Relaxed point defects in PrBi2AuO4 (P4/mmm)

Each is one defect in a periodic cell, named by the atoms that it adds and removes. Nearby atoms may have rearranged, and its site needn't be the most stable one. Unless it was free, the lattice is the bulk crystal's, which may come from another functional.

Pr in place of one Au atom (Au7Bi16O32Pr9, charge +3, atomic moments summing to 0.5 μB), loosely relaxed in r2SCAN:
64
Lattice="-7.8768 -7.8768 0 7.8768 -7.8768 0 0 -7.8768 9.1464" pbc="T T T"
Pr -3.941 -11.807 0.089
Pr 3.929 -11.811 0.085
Pr -0.01 -7.874 0.149
O -0.013 -13.781 1.4
O -5.909 -7.878 1.39
O 5.896 -7.88 1.402
O -0.012 -1.973 1.407
O -1.97 -11.788 1.511
O 1.949 -11.776 1.497
O -3.927 -9.833 1.503
O -0.023 -9.842 1.499
O 3.907 -9.83 1.517
O -1.984 -7.876 1.498
O 1.961 -7.879 1.483
O -3.925 -5.912 1.495
O -0.023 -5.905 1.492
O 3.904 -5.918 1.51
O -1.969 -3.953 1.498
O 1.948 -3.965 1.49
Bi -1.959 -13.802 2.523
Bi 1.95 -13.806 2.516
Bi -5.93 -9.824 2.518
Bi 5.919 -9.831 2.525
Bi -1.987 -9.844 2.59
Bi 1.97 -9.847 2.591
Bi -1.985 -5.893 2.588
Bi 1.966 -5.894 2.591
Au 0.009 -19.357 4.529
Au -3.506 -15.736 4.543
Au 3.408 -15.738 4.54
Au 0.01 -12.26 4.531
Au -3.974 -11.857 4.627
Au 3.933 -11.789 4.626
Au 0.004 -7.846 4.588
Pr -0.027 -15.716 6.062
Bi -2.239 -18.008 6.449
Bi -2.285 -13.475 6.425
Bi 2.202 -17.985 6.49
Bi -5.975 -13.827 6.52
Bi 5.946 -13.832 6.524
Bi 2.226 -13.501 6.492
Bi -1.937 -9.791 6.522
Bi 1.92 -9.791 6.521
O 0.037 -17.658 7.417
O 1.898 -15.762 7.445
O 0.067 -13.838 7.45
O -1.868 -15.75 7.484
O -0.013 -21.65 7.599
O -5.898 -15.753 7.602
O 5.888 -15.755 7.596
O -0.01 -9.856 7.584
O 1.975 -19.76 7.691
O -1.982 -19.742 7.681
O -3.984 -17.731 7.661
O 3.995 -17.737 7.675
O -4.001 -13.765 7.666
O 4.002 -13.765 7.688
O -1.987 -11.755 7.672
O 1.989 -11.727 7.689
Pr -0.008 -19.654 9.124
Pr 3.89 -15.752 9.112
Pr -3.893 -15.749 9.098
Pr -0.007 -11.852 9.106
Pr -0.007 -7.88 9.105

Pr in place of one O atom (Au8Bi16O31Pr9, charge +1), loosely relaxed in r2SCAN:
64
Lattice="-7.8768 -7.8768 0 7.8768 -7.8768 0 0 -7.8768 9.1464" pbc="T T T"
Pr -3.926 -11.829 0.028
Pr 3.916 -11.837 0.038
Pr -4.096 -7.804 0.074
Pr 4.117 -7.805 0.082
O 6.286 -7.338 1.214
O -6.272 -7.491 1.271
O -4.076 -9.795 1.446
O -0.008 -5.974 1.399
O -0.052 -1.883 1.378
O -1.991 -11.783 1.54
O 1.96 -11.765 1.487
O -0.013 -9.841 1.48
O 4.054 -9.792 1.488
O -2 -7.903 1.451
O 1.992 -7.909 1.456
O -1.911 -4.029 1.51
O 1.883 -4.006 1.505
O -3.817 -5.89 1.562
O 3.776 -5.878 1.551
Bi -5.942 -9.994 2.523
Bi 5.917 -10.058 2.59
Bi -1.906 -9.812 2.571
Bi 1.936 -9.841 2.554
Bi -1.841 -6.022 2.607
Bi 1.829 -6.016 2.607
Pr -0.019 -14.957 2.762
Bi 2.801 -13.386 3.316
Bi -2.794 -13.282 3.256
Au -0.018 -12.015 4.393
Au 4.17 -8.024 4.45
Au 4.046 -11.145 4.538
Au -4.02 -11.036 4.494
Au -4.166 -8.062 4.455
Au -0.017 -8.111 4.501
Au -0.012 -4.077 4.525
Au 0.015 -16.945 4.815
Bi -5.894 -13.738 6.491
Bi 5.906 -13.739 6.502
Bi -2.042 -9.936 6.473
Bi 2.053 -9.928 6.468
Bi -2.004 -13.835 6.608
Bi 2.01 -13.833 6.607
Bi -2.094 -17.706 6.67
Bi 2.09 -17.703 6.694
O -5.864 -15.762 7.411
O 5.874 -15.769 7.418
O 0.015 -10 7.481
O 0.015 -21.643 7.606
O -3.987 -13.771 7.639
O 0.014 -13.831 7.589
O 4 -13.773 7.646
O 2.013 -11.887 7.645
O -1.985 -19.731 7.675
O 1.995 -19.742 7.667
O -2.054 -15.688 7.746
O 2.068 -15.698 7.74
O -2 -11.894 7.652
O 0.026 -17.773 7.759
O -4.011 -17.715 7.763
O 4.03 -17.722 7.779
Pr 0.007 -8.037 8.698
Pr 0.009 -19.659 9.112
Pr 0.004 -15.799 9.094
Pr -0.003 -11.859 9.061

Pr in place of one O atom (Au8Bi16O31Pr9, charge +5), loosely relaxed in r2SCAN:
64
Lattice="-7.8768 -7.8768 0 7.8768 -7.8768 0 0 -7.8768 9.1464" pbc="T T T"
Pr -0.009 -7.931 0.006
Pr -4.026 -7.836 0.009
Pr 4.028 -7.848 0.004
O -1.572 -14.833 1.293
O 1.577 -14.786 1.281
O -2.021 -11.768 1.46
O 2.012 -11.749 1.457
O -4.082 -9.819 1.515
O 4.041 -9.808 1.54
O -2.007 -7.939 1.495
O 1.984 -7.946 1.491
O -0.007 -5.97 1.457
O -3.717 -5.867 1.457
O 3.716 -5.906 1.466
O 1.896 -4.059 1.504
O -1.882 -4.013 1.508
O 0.104 -1.722 1.471
O -0.017 -9.903 1.557
Bi -1.952 -9.794 2.588
Bi 1.92 -9.794 2.593
Bi 1.829 -6.053 2.619
Bi -1.827 -6.037 2.615
Pr 0.013 -15.593 2.747
Bi -2.505 -13.43 2.749
Bi 2.507 -13.412 2.74
Bi -5.754 -10.291 2.779
Bi 5.711 -10.27 2.807
Au 0.007 -12.579 4.275
Au 3.451 -15.759 4.439
Au -3.428 -15.777 4.457
Au -0.031 -8.021 4.495
Au -0.019 -19.592 4.555
Au -4.097 -11.74 4.594
Au 4.099 -11.69 4.592
Au -0.03 -15.84 5.495
Bi -5.868 -13.716 6.518
Bi 5.879 -13.736 6.511
Bi -2.024 -9.893 6.47
Bi 2.029 -9.887 6.481
Bi -1.995 -17.715 6.646
Bi 1.985 -17.707 6.636
Bi -1.97 -13.822 6.623
Bi 1.963 -13.841 6.617
O 0.002 -21.62 7.548
O -5.864 -15.775 7.487
O 5.881 -15.786 7.483
O 0.005 -9.913 7.45
O 3.983 -17.704 7.65
O -3.968 -13.772 7.648
O 3.979 -13.786 7.638
O -1.958 -11.794 7.623
O 1.971 -11.805 7.606
O -1.981 -19.723 7.66
O 1.984 -19.713 7.666
O -3.976 -17.712 7.665
O 0.006 -13.791 7.715
O 0.006 -17.791 7.761
O -2.032 -15.753 7.765
O 2.026 -15.76 7.767
Pr 0.01 -7.923 8.669
Pr -0.003 -19.711 9.116
Pr -3.898 -11.786 9.065
Pr 0.008 -11.776 9.093
Pr 3.9 -11.804 9.067

Pr in place of one O atom (Au8Bi16O31Pr9, charge +2, atomic moments summing to 0.7 μB), loosely relaxed in r2SCAN:
64
Lattice="-7.8768 -7.8768 0 7.8768 -7.8768 0 0 -7.8768 9.1464" pbc="T T T"
Pr -4.051 -7.802 0.042
Pr 4.089 -7.793 0.07
O -1.609 -15.313 1.404
O -3.953 -9.787 1.445
O -1.986 -7.864 1.434
O -0.014 -5.921 1.414
O -1.958 -4.023 1.447
O 1.913 -3.96 1.424
O -0.099 -1.921 1.416
O 1.95 -11.773 1.545
O -0.004 -9.804 1.49
O 3.966 -9.782 1.465
O 1.987 -7.856 1.455
O -6.22 -7.726 1.48
O -3.893 -5.874 1.502
O 3.829 -5.84 1.491
O -1.977 -11.759 1.553
Bi -5.863 -9.95 2.477
Bi 5.837 -10.074 2.566
Bi -1.915 -9.753 2.584
Bi 1.925 -9.748 2.583
Bi -1.898 -5.988 2.568
Bi 1.867 -5.944 2.561
Pr -0.044 -15.223 2.974
Bi 2.609 -13.27 3.113
Bi -2.658 -13.25 3.106
Au -0.011 -12.13 4.373
Au -3.715 -15.821 4.468
Au 3.766 -15.848 4.496
Au 4.015 -11.281 4.547
Au -4.004 -11.188 4.514
Au 0.006 -7.89 4.511
Au -0.016 -4.645 4.574
Au 0.02 -17.657 4.652
Bi -2.033 -9.869 6.462
Bi 2.032 -9.869 6.463
Bi -2.063 -17.66 6.634
Bi -1.999 -13.783 6.586
Bi 2.013 -13.788 6.586
Bi -5.906 -13.731 6.556
Bi 5.915 -13.736 6.56
Bi 2.06 -17.651 6.667
O -5.879 -15.738 7.514
O 5.9 -15.747 7.516
O 0.018 -9.934 7.501
O 0.01 -13.797 7.577
O -1.992 -11.826 7.604
O 2.005 -11.83 7.594
O 0.02 -21.631 7.719
O -1.959 -19.679 7.679
O 1.98 -19.684 7.678
O -4.009 -17.679 7.719
O 4.035 -17.681 7.739
O -2.027 -15.681 7.709
O 2.051 -15.68 7.722
O -3.949 -13.745 7.651
O 3.974 -13.75 7.652
O 0.027 -17.722 7.751
Pr 0.007 -8.027 8.806
Pr -3.926 -19.662 9.118
Pr 3.918 -19.671 9.125
Pr 0.004 -19.611 9.119
Pr 0.008 -15.747 9.095
Pr -0.006 -11.824 9.058

Pr in place of one O atom (Au8Bi16O31Pr9, charge +6, atomic moments summing to 0.6 μB), loosely relaxed in r2SCAN:
64
Lattice="-7.8768 -7.8768 0 7.8768 -7.8768 0 0 -7.8768 9.1464" pbc="T T T"
Pr -0.003 -7.922 0
Pr 4.031 -7.847 0.005
O -1.552 -14.764 1.214
O 1.552 -14.76 1.226
O 0.105 -1.749 1.406
O -2.009 -11.745 1.469
O 1.994 -11.742 1.469
O -0.017 -9.9 1.547
O -4.077 -9.809 1.536
O -2.011 -7.935 1.481
O 1.989 -7.944 1.489
O -0.005 -5.966 1.463
O -3.741 -5.889 1.481
O 3.734 -5.918 1.492
O 1.907 -4.088 1.5
O -1.894 -4.049 1.511
O 4.031 -9.806 1.571
Bi -1.945 -9.785 2.581
Bi 1.906 -9.791 2.591
Bi -1.829 -6.051 2.604
Bi 1.828 -6.061 2.611
Pr -0.016 -15.643 2.654
Bi -2.466 -13.419 2.73
Bi 2.458 -13.423 2.72
Bi -5.748 -10.329 2.786
Bi 5.677 -10.339 2.848
Au 0.005 -12.716 4.312
Au -2.822 -15.764 4.482
Au 2.821 -15.777 4.464
Au -0.028 -8.009 4.486
Au -0.016 -19.462 4.584
Au -4.068 -11.748 4.594
Au 4.035 -11.737 4.608
Au 0.003 -15.783 5.437
Bi -5.851 -13.702 6.512
Bi 5.871 -13.723 6.509
Bi -2.029 -9.902 6.473
Bi 2.039 -9.897 6.48
Bi -1.981 -17.75 6.674
Bi 1.989 -17.748 6.673
Bi -1.974 -13.77 6.658
Bi 1.982 -13.787 6.659
O -5.843 -15.768 7.442
O 5.865 -15.782 7.448
O 0.008 -9.916 7.41
O 0.006 -21.609 7.489
O 1.975 -11.777 7.647
O -1.976 -19.738 7.686
O 1.985 -19.73 7.699
O -3.962 -17.716 7.673
O 3.978 -17.71 7.666
O -2.012 -15.744 7.741
O -3.963 -13.762 7.667
O 0.009 -13.782 7.711
O 3.983 -13.776 7.662
O -1.958 -11.767 7.664
O 0.005 -17.793 7.764
O 2.019 -15.75 7.752
Pr 0.017 -7.911 8.604
Pr -0.002 -19.742 9.13
Pr -4.028 -15.714 9.145
Pr -3.901 -11.787 9.099
Pr 0.009 -11.752 9.12
Pr 3.906 -11.799 9.095

Pr in place of one O atom (Au8Bi16O31Pr9, charge +4, atomic moments summing to 0.7 μB), loosely relaxed in r2SCAN:
64
Lattice="-7.8768 -7.8768 0 7.8768 -7.8768 0 0 -7.8768 9.1464" pbc="T T T"
Pr 4.04 -7.863 0.037
O -1.601 -14.912 1.247
O 1.51 -14.848 1.284
O 0.495 -1.74 1.284
O -1.988 -11.799 1.469
O 1.947 -11.803 1.481
O -0.036 -9.885 1.505
O -4.015 -9.821 1.481
O 3.894 -9.829 1.548
O -2.005 -7.906 1.488
O 1.949 -7.933 1.519
O -3.772 -5.876 1.467
O -0.015 -5.928 1.471
O 3.732 -5.931 1.495
O 1.953 -4.096 1.521
O -1.912 -3.963 1.538
Bi -1.946 -9.767 2.582
Bi 1.866 -9.817 2.595
Bi 1.834 -6.05 2.634
Bi -1.86 -5.989 2.608
Pr -0.113 -15.806 2.683
Bi -2.463 -13.457 2.748
Bi 2.396 -13.508 2.732
Bi -5.71 -10.271 2.717
Bi 5.434 -10.346 3.005
Au -0.009 -12.706 4.312
Au -0.022 -19.43 4.515
Au -3.53 -15.763 4.481
Au 3.551 -15.786 4.459
Au -0.1 -7.988 4.499
Au -4.024 -11.77 4.594
Au 3.909 -11.921 4.695
Au 0.073 -15.69 5.457
Bi -5.836 -13.674 6.503
Bi 5.858 -13.726 6.497
Bi -2.027 -9.888 6.465
Bi 2.067 -9.919 6.47
Bi -1.952 -17.671 6.626
Bi 2.002 -17.664 6.628
Bi -1.95 -13.773 6.645
Bi 2.036 -13.777 6.624
O -5.827 -15.762 7.418
O 0.019 -9.914 7.405
O 0.026 -21.596 7.509
O 5.884 -15.789 7.478
O -1.969 -19.696 7.634
O 1.991 -19.674 7.663
O 0.005 -17.755 7.749
O -3.947 -17.715 7.661
O 3.991 -17.703 7.668
O 0.006 -13.756 7.723
O 4.016 -13.799 7.699
O -3.971 -13.749 7.667
O -1.96 -11.773 7.67
O 1.985 -11.787 7.669
O 2.044 -15.756 7.781
O -2.027 -15.733 7.758
Pr 0.064 -7.905 8.61
Pr -0.002 -19.698 9.084
Pr 0.003 -15.757 9.143
Pr -4.027 -15.711 9.132
Pr -3.917 -11.782 9.106
Pr 3.937 -11.807 9.079
Pr 0.013 -11.739 9.139

Bi in place of one Pr atom (Au8Bi17O32Pr7, charge +2), relaxed in r2SCAN:
64
Lattice="-7.8768 -7.8768 0 7.8768 -7.8768 0 0 -7.8768 9.1464" pbc="T T T"
Pr -3.92 -7.883 0.031
Pr -0.003 -7.879 0.002
Pr -0.005 -3.967 0
Pr 3.933 -3.945 0.003
O 6.026 -7.872 1.306
O 0.014 -13.896 1.369
O -6 -7.878 1.424
O 0.014 -1.866 1.362
O -1.962 -11.833 1.497
O 1.949 -11.836 1.493
O -3.955 -9.854 1.521
O -0.032 -9.849 1.492
O 3.932 -9.826 1.467
O -1.973 -7.877 1.527
O 1.967 -7.873 1.469
O -3.956 -5.912 1.525
O -0.025 -5.912 1.509
O 3.936 -5.946 1.489
O -1.968 -3.948 1.488
O 1.95 -3.941 1.503
Bi -1.989 -13.782 2.545
Bi 1.959 -13.787 2.547
Bi 5.888 -9.863 2.541
Bi -5.917 -9.854 2.552
Bi -1.953 -9.844 2.609
Bi 1.953 -9.829 2.591
Bi -1.956 -5.918 2.607
Bi 1.958 -5.935 2.596
Au -0.294 -15.798 4.578
Au -3.91 -12.16 4.563
Au -0.031 -11.743 4.589
Au 7.748 -11.723 4.558
Au 3.954 -11.361 4.571
Au 3.976 -8.025 4.569
Au -3.919 -7.933 4.571
Au 0.21 -7.94 4.56
Bi 1.946 -17.718 6.534
Bi -1.963 -13.811 6.548
Bi 1.947 -13.795 6.538
Bi -1.959 -17.706 6.556
Bi -5.897 -13.786 6.598
Bi 5.91 -13.786 6.592
Bi -1.969 -9.86 6.591
Bi 1.978 -9.86 6.601
O 1.951 -19.712 7.633
O 3.936 -17.732 7.621
O 1.964 -15.754 7.611
O 0.022 -13.79 7.64
O 3.941 -13.79 7.617
O 1.956 -11.822 7.646
O -1.963 -19.715 7.658
O -3.954 -17.701 7.677
O 0.031 -17.724 7.655
O 5.995 -15.756 7.726
O -1.974 -15.749 7.69
O -3.957 -13.825 7.652
O -1.964 -11.82 7.651
O -0.018 -21.771 7.768
O -6.037 -15.75 7.828
O -0.018 -9.746 7.777
Pr -0.003 -19.675 9.144
Pr 3.909 -15.762 9.113
Pr -3.947 -11.822 9.142
Bi -0.007 -7.884 9.141

Bi in place of one Au atom (Au7Bi17O32Pr8, charge +2), loosely relaxed in r2SCAN:
64
Lattice="-7.8768 -7.8768 0 7.8768 -7.8768 0 0 -7.8768 9.1464" pbc="T T T"
Pr -0.015 -11.816 0
Pr -3.965 -7.876 0.021
Pr -0.015 -3.938 0
Pr -0.024 -7.877 0.102
O 5.886 -7.875 1.345
O -0.002 -13.795 1.381
O -5.945 -7.876 1.403
O 0 -1.959 1.379
O -1.991 -11.773 1.463
O 1.943 -11.781 1.489
O -3.931 -9.857 1.497
O 3.855 -9.832 1.458
O -3.931 -5.896 1.498
O 3.856 -5.921 1.46
O -1.991 -3.981 1.462
O 1.943 -3.973 1.489
O -0.036 -9.867 1.587
O -2.019 -7.876 1.597
O 1.963 -7.876 1.583
O -0.035 -5.886 1.588
Bi 5.869 -9.857 2.447
Bi -2.008 -13.773 2.453
Bi 1.946 -13.785 2.485
Bi -5.929 -9.845 2.485
Bi -2.005 -9.857 2.61
Bi 1.952 -9.855 2.603
Bi -2.004 -5.897 2.609
Bi 1.952 -5.898 2.602
Au -0.058 -18.85 4.578
Au -3.074 -15.768 4.582
Bi -0.085 -15.754 4.573
Au 3.22 -15.754 4.571
Au -0.059 -12.658 4.575
Au -3.758 -12.154 4.558
Au 4.109 -11.433 4.558
Au 0.03 -7.883 4.577
Bi -5.921 -13.777 6.547
Bi 5.881 -13.777 6.536
Bi -1.997 -9.853 6.537
Bi 1.954 -9.854 6.548
Bi -2.004 -17.734 6.706
Bi 1.944 -17.715 6.656
Bi -2.005 -13.774 6.7
Bi 1.943 -13.792 6.655
O 5.875 -15.752 7.55
O -0.024 -21.64 7.565
O 3.955 -17.721 7.638
O -5.902 -15.753 7.574
O 3.955 -13.786 7.636
O -0.026 -9.868 7.567
O -1.987 -19.74 7.683
O 1.951 -19.721 7.651
O -4.011 -17.717 7.692
O 1.935 -15.753 7.744
O -4.009 -13.79 7.69
O -1.987 -11.77 7.682
O 1.95 -11.787 7.652
O 0.008 -17.711 7.771
O -1.985 -15.753 7.811
O 0.006 -13.797 7.77
Pr 3.909 -19.69 9.143
Pr 3.913 -15.753 9.125
Pr 3.909 -11.817 9.143
Pr -0.025 -7.876 9.053

Bi in place of one Au atom (Au7Bi17O32Pr8, charge +4), relaxed in r2SCAN:
64
Lattice="-7.8768 -7.8768 0 7.8768 -7.8768 0 0 -7.8768 9.1464" pbc="T T T"
Pr -0.003 -15.752 0.037
Pr -0.002 -11.826 0.004
Pr -3.954 -7.873 0.015
Pr 0.002 -3.923 0
Pr -3.935 -11.808 0.073
Pr 3.941 -11.815 0.072
Pr -0.006 -7.873 0.126
O -0.009 -9.84 1.421
O -1.968 -7.876 1.424
O 1.963 -7.876 1.416
O -0.011 -5.908 1.417
O -0.005 -13.771 1.486
O -1.968 -11.821 1.515
O 1.964 -11.815 1.51
O -3.947 -9.842 1.523
O 3.931 -9.841 1.514
O -5.901 -7.874 1.491
O 5.884 -7.876 1.477
O -3.95 -5.904 1.517
O 3.934 -5.908 1.514
O -1.967 -3.924 1.51
O 1.964 -3.931 1.509
O -0.005 -1.976 1.489
Bi -1.988 -13.767 2.558
Bi 1.979 -13.76 2.561
Bi -5.898 -9.864 2.559
Bi 5.888 -9.858 2.557
Bi -1.961 -9.834 2.586
Bi 1.959 -9.835 2.582
Bi -1.958 -5.913 2.586
Bi 1.959 -5.916 2.58
Au 0.004 -11.685 4.538
Au -3.771 -7.865 4.53
Au -0.005 -4.076 4.532
Au -3.951 -11.855 4.576
Au 3.943 -11.8 4.578
Au 3.784 -7.862 4.553
Au -0.019 -7.849 4.612
Bi 0.016 -15.747 6.108
Bi -2.253 -18.012 6.433
Bi 2.266 -18.016 6.435
Bi -2.262 -13.49 6.43
Bi 2.266 -13.477 6.433
Bi -5.973 -13.853 6.542
Bi 5.974 -13.85 6.538
Bi -1.899 -9.775 6.54
Bi 1.912 -9.768 6.543
O 0.012 -17.618 7.261
O 1.869 -15.768 7.28
O -1.827 -15.74 7.299
O 0.04 -13.888 7.28
O 0.002 -21.667 7.66
O -1.968 -19.713 7.686
O 1.972 -19.724 7.687
O -3.959 -17.712 7.683
O 3.985 -17.727 7.678
O 5.919 -15.752 7.658
O -5.917 -15.749 7.672
O -3.963 -13.784 7.682
O 3.977 -13.777 7.687
O -1.964 -11.79 7.684
O 1.978 -11.768 7.681
O 0.006 -9.833 7.657
Pr 3.945 -15.752 9.14

Bi in place of one Au atom (Au7Bi17O32Pr8, charge -2), loosely relaxed in r2SCAN:
64
Lattice="-7.8768 -7.8768 0 7.8768 -7.8768 0 0 -7.8768 9.1464" pbc="T T T"
Pr -0.017 -11.814 0
Pr 3.922 -11.816 0
Pr -3.957 -7.877 0.001
Pr -0.013 -7.877 0.047
Pr 3.92 -7.877 -0.001
Pr -0.017 -3.937 0
Pr 3.922 -3.935 0.001
O -0.024 -13.784 1.438
O -5.928 -7.875 1.431
O 5.88 -7.876 1.437
O -0.024 -1.969 1.438
O -1.981 -11.797 1.488
O 1.942 -11.802 1.488
O -3.941 -9.842 1.488
O -0.02 -9.847 1.527
O 3.886 -9.837 1.479
O -1.99 -7.876 1.52
O 1.947 -7.876 1.528
O -3.94 -5.91 1.487
O -0.02 -5.905 1.527
O 3.885 -5.916 1.478
O -1.981 -3.955 1.488
O 1.942 -3.952 1.488
Bi -1.956 -13.823 2.607
Bi 1.915 -13.816 2.599
Bi -2.005 -9.86 2.598
Bi 1.969 -9.86 2.592
Bi -5.962 -9.814 2.596
Bi 5.92 -9.806 2.606
Bi -2.005 -5.892 2.6
Bi 1.97 -5.893 2.594
Au -0.044 -19.455 4.572
Au -3.877 -15.755 4.573
Bi -0.009 -15.75 4.569
Au 3.917 -15.751 4.573
Au -0.043 -12.052 4.577
Au -3.931 -11.818 4.572
Au 3.941 -11.809 4.57
Au -0.029 -7.881 4.574
Bi -1.951 -17.687 6.548
Bi 1.921 -17.689 6.544
Bi -1.951 -13.82 6.547
Bi 1.921 -13.818 6.543
Bi 5.87 -13.771 6.547
Bi -5.908 -13.77 6.55
Bi -2.007 -9.861 6.55
Bi 1.968 -9.859 6.554
O -0.007 -21.66 7.62
O -5.918 -15.753 7.623
O 5.897 -15.754 7.623
O -0.008 -9.848 7.62
O -1.976 -19.709 7.663
O 1.947 -19.707 7.653
O -3.974 -17.72 7.662
O -0.004 -17.723 7.709
O 3.952 -17.714 7.665
O -1.983 -15.753 7.726
O 1.965 -15.753 7.699
O -3.975 -13.787 7.663
O -0.004 -13.784 7.709
O 3.954 -13.792 7.665
O -1.976 -11.8 7.664
O 1.948 -11.8 7.654
Pr -0.017 -7.878 9.1

Bi in place of one Au atom (Au7Bi17O32Pr8, charge +1, atomic moments summing to 0.7 μB), relaxed in r2SCAN:
64
Lattice="-7.8768 -7.8768 0 7.8768 -7.8768 0 0 -7.8768 9.1464" pbc="T T T"
Pr -0.016 -11.815 -0.001
Pr -3.961 -7.877 0.005
Pr -0.016 -3.938 0
Pr -0.022 -7.876 0.06
O -0.006 -13.781 1.403
O -5.943 -7.877 1.429
O 5.888 -7.877 1.402
O -0.006 -1.974 1.404
O -1.989 -11.773 1.462
O 1.947 -11.785 1.486
O -3.957 -9.854 1.497
O 3.888 -9.839 1.485
O 1.959 -7.876 1.545
O -3.958 -5.899 1.497
O 3.889 -5.914 1.485
O -1.99 -3.981 1.461
O 1.949 -3.969 1.485
O -0.029 -9.853 1.553
O -2.013 -7.875 1.551
O -0.03 -5.899 1.554
Bi -1.978 -13.759 2.496
Bi 1.934 -13.783 2.525
Bi 5.898 -9.872 2.497
Bi -5.942 -9.85 2.525
Bi -1.995 -9.852 2.598
Bi 1.945 -9.859 2.6
Bi -1.996 -5.902 2.598
Bi 1.945 -5.895 2.599
Au -0.038 -19.361 4.576
Au -3.145 -15.752 4.576
Bi -0.141 -15.758 4.584
Au 3.365 -15.754 4.574
Au -0.034 -12.14 4.575
Au -3.858 -11.965 4.569
Au 4.022 -11.653 4.57
Au 0.03 -7.882 4.572
Bi 5.883 -13.78 6.546
Bi -1.995 -9.849 6.548
Bi 1.929 -17.721 6.614
Bi -5.933 -13.77 6.551
Bi 1.93 -13.785 6.614
Bi 1.944 -9.86 6.551
Bi -1.979 -17.749 6.655
Bi -1.979 -13.756 6.655
O -0.02 -21.652 7.596
O 3.931 -17.722 7.644
O -5.908 -15.753 7.606
O 5.877 -15.752 7.594
O 3.932 -13.785 7.643
O -0.02 -9.856 7.597
O -1.987 -19.734 7.683
O 1.95 -19.719 7.659
O -3.975 -17.723 7.665
O 0.005 -17.724 7.745
O 1.94 -15.752 7.71
O -3.975 -13.783 7.664
O 0.005 -13.782 7.744
O -1.988 -11.772 7.683
O 1.951 -11.788 7.661
O -1.979 -15.752 7.752
Pr 3.913 -19.689 9.144
Pr 3.915 -15.753 9.138
Pr 3.915 -11.818 9.144
Pr -0.024 -7.877 9.089

Bi in place of one Au atom (Au7Bi17O32Pr8, charge -1, atomic moments summing to 0.7 μB), loosely relaxed in r2SCAN:
64
Lattice="-7.8768 -7.8768 0 7.8768 -7.8768 0 0 -7.8768 9.1464" pbc="T T T"
Pr -0.019 -7.876 0.035
Pr 3.922 -7.876 0.001
Pr 3.922 -3.951 0.001
O -0.017 -13.775 1.441
O 5.885 -7.876 1.447
O -0.016 -1.977 1.441
O -1.982 -11.785 1.48
O 1.946 -11.79 1.489
O -3.952 -9.847 1.485
O -0.015 -9.846 1.525
O 3.887 -9.838 1.485
O -5.933 -7.875 1.462
O -1.994 -7.876 1.509
O 1.946 -7.877 1.523
O -3.953 -5.904 1.485
O -0.014 -5.906 1.525
O 3.886 -5.916 1.485
O -1.982 -3.966 1.479
O 1.946 -3.96 1.491
Bi -1.958 -13.806 2.586
Bi 1.944 -13.772 2.566
Bi -5.931 -9.855 2.567
Bi -1.991 -9.856 2.593
Bi 1.965 -9.846 2.603
Bi 5.919 -9.823 2.586
Bi -1.991 -5.895 2.59
Bi 1.966 -5.909 2.6
Au -0.033 -19.625 4.573
Au -3.827 -15.756 4.58
Bi -0.024 -15.756 4.59
Au 3.818 -15.753 4.571
Au -0.029 -11.885 4.578
Au -3.922 -11.816 4.572
Au 3.954 -11.818 4.575
Au -0.033 -7.871 4.572
Bi 5.877 -13.785 6.545
Bi -2.001 -9.843 6.544
Bi -1.978 -17.735 6.58
Bi 1.927 -17.7 6.56
Bi -5.919 -13.773 6.555
Bi -1.978 -13.773 6.582
Bi 1.927 -13.807 6.562
Bi 1.958 -9.857 6.554
O -0.012 -21.661 7.62
O -5.916 -15.754 7.632
O 5.896 -15.753 7.628
O -0.012 -9.846 7.62
O -1.981 -19.717 7.66
O 1.949 -19.718 7.66
O -3.963 -17.726 7.661
O -0.01 -17.729 7.703
O 3.952 -17.714 7.661
O -1.978 -15.754 7.687
O 1.958 -15.754 7.696
O -3.963 -13.781 7.66
O -0.01 -13.777 7.704
O 3.952 -13.793 7.661
O -1.981 -11.79 7.659
O 1.949 -11.788 7.662
Pr -0.017 -19.691 9.144
Pr 3.922 -19.679 9.145
Pr -3.954 -15.753 9.145
Pr -0.017 -11.815 9.145
Pr -0.016 -7.875 9.111

Bi in place of one O atom (Au8Bi17O31Pr8, charge +1), loosely relaxed in r2SCAN:
64
Lattice="-7.8768 -7.8768 0 7.8768 -7.8768 0 0 -7.8768 9.1464" pbc="T T T"
Pr -3.975 -7.871 0.008
Pr 3.983 -7.866 0.011
O -5.941 -8.1 1.241
O 5.929 -8.048 1.282
O 3.805 -9.876 1.448
O -0.005 -9.825 1.443
O -0.01 -5.899 1.385
O -1.994 -3.963 1.428
O 1.975 -3.959 1.419
O -0.022 -2.081 1.443
O -3.812 -9.882 1.458
O -1.94 -7.844 1.47
O 1.931 -7.839 1.474
O -3.868 -5.914 1.512
O 3.825 -5.902 1.513
O -1.902 -11.905 1.592
O 1.892 -11.889 1.58
Bi -5.871 -9.87 2.442
Bi 5.87 -9.856 2.456
Bi -1.911 -9.78 2.579
Bi 1.919 -9.771 2.58
Bi -1.865 -5.918 2.554
Bi 1.839 -5.917 2.556
Bi -0.02 -14.655 3.11
Bi -2.705 -13.281 3.137
Bi 2.661 -13.275 3.125
Au 0.017 -11.888 4.515
Au -0.016 -7.926 4.545
Au -3.817 -7.825 4.531
Au 3.822 -7.831 4.511
Au -0.019 -19.636 4.629
Au 0.008 -16.884 4.599
Au 4.1 -11.332 4.641
Au -4.038 -11.225 4.585
Bi -1.996 -9.872 6.473
Bi 1.996 -9.884 6.475
Bi -2.063 -17.758 6.577
Bi 2.039 -17.745 6.597
Bi -5.95 -13.802 6.566
Bi -1.995 -13.8 6.573
Bi 2.012 -13.798 6.561
Bi 5.946 -13.798 6.561
O -5.908 -15.776 7.513
O 5.909 -15.778 7.516
O -1.984 -15.719 7.639
O 2.005 -15.729 7.626
O -3.988 -13.785 7.624
O 0.019 -13.809 7.551
O 4.005 -13.781 7.643
O -1.998 -11.85 7.617
O 2.009 -11.847 7.621
O 0.011 -9.901 7.573
O -1.947 -19.67 7.68
O 1.964 -19.692 7.678
O -3.971 -17.717 7.691
O 0.04 -17.745 7.7
O 3.986 -17.724 7.694
O 0.002 -21.678 7.81
Pr -0.004 -8.056 9.004
Pr 0.007 -19.625 9.116
Pr 0.001 -15.767 9.061
Pr -3.957 -11.831 9.128
Pr -0.002 -11.826 9.067
Pr 3.959 -11.822 9.131
